Relaxed structures: InAs0.1875P0.8125/In0.5Al0.5As0.5P0.5 on InP(001)

Each layer is strained to the substrate's lattice, and an alloy is one quasirandom cell.

A superlattice of the two layers (Al12As17In36P31), relaxed in r2SCAN:
96
Lattice="8.3226 0 0 0 8.3226 0 0 0 34.7952" pbc="T T T"
In 4.234 0.049 0.703
In 8.252 0.024 0.686
In 8.308 4.142 0.743
In 4.176 4.118 0.794
As 2.08 0.016 2.188
P 2.072 4.147 2.225
P 6.252 4.164 2.248
P 6.245 0 2.251
In 2.112 2.111 3.742
In 6.214 2.089 3.707
In 2.081 6.212 3.73
In 6.243 6.235 3.727
P 4.175 2.095 5.228
As 8.312 2.092 5.247
P 4.166 6.229 5.21
P 8.319 6.226 5.212
In 4.165 4.167 6.723
In 4.2 8.318 6.677
In 8.283 8.27 6.721
In 8.32 4.208 6.767
P 2.091 4.169 8.221
P 6.233 4.169 8.218
As 2.089 8.316 8.219
P 6.232 8.314 8.218
In 2.077 2.12 9.735
In 6.244 2.084 9.689
In 2.082 6.204 9.744
In 6.238 6.237 9.698
P 4.173 2.085 11.186
P 8.309 2.092 11.199
P 4.174 6.237 11.178
P 8.307 6.228 11.195
In 4.188 8.311 12.644
In 4.168 4.172 12.651
In 8.314 4.162 12.698
In 8.29 8.318 12.659
P 2.105 4.182 14.141
P 6.216 4.17 14.142
As 2.086 8.296 14.198
P 6.23 8.304 14.16
In 2.147 2.144 15.648
In 6.179 2.085 15.592
In 6.219 6.225 15.646
In 2.101 6.169 15.738
As 8.304 2.185 17.094
P 8.283 6.133 17.148
P 4.183 2.089 17.19
P 4.2 6.229 17.228
Al 4.185 0.012 18.443
Al 4.229 4.145 18.471
Al 8.245 4.18 18.498
In 8.297 8.304 18.508
As 2.082 4.166 19.729
P 6.231 4.07 19.824
As 2.204 0.001 19.871
As 6.113 0.099 19.957
Al 6.212 2.174 21.307
In 6.222 6.163 21.314
In 2.117 2.132 21.369
In 2.095 6.198 21.368
P 8.195 2.104 22.638
P 4.297 2.221 22.76
P 8.303 6.23 22.769
As 4.177 6.127 22.937
In 8.235 0.041 24.154
In 4.242 0.103 24.22
In 8.281 4.125 24.202
Al 4.201 4.069 24.263
P 2.175 4.025 25.538
As 2.058 0.119 25.657
P 6.144 4.141 25.66
P 6.26 0.016 25.774
Al 6.213 6.208 26.936
Al 6.26 2.115 26.975
Al 2.06 2.165 27.004
In 2.125 6.154 26.979
P 8.307 2.22 28.229
As 4.176 2.095 28.35
As 8.204 6.113 28.349
As 4.297 6.226 28.476
Al 4.204 0.04 29.745
In 8.284 0.085 29.652
Al 8.238 4.071 29.724
Al 4.248 4.115 29.787
As 2.063 4.135 30.987
As 2.155 0.018 31.074
P 6.263 4.016 31.118
As 6.17 0.131 31.208
In 6.285 6.171 32.527
In 2.096 2.105 32.638
Al 6.238 2.149 32.63
In 2.032 6.214 32.57
P 4.278 2.122 34.006
P 8.217 2.104 33.984
As 4.173 6.209 34.049
P 8.305 6.225 34.063
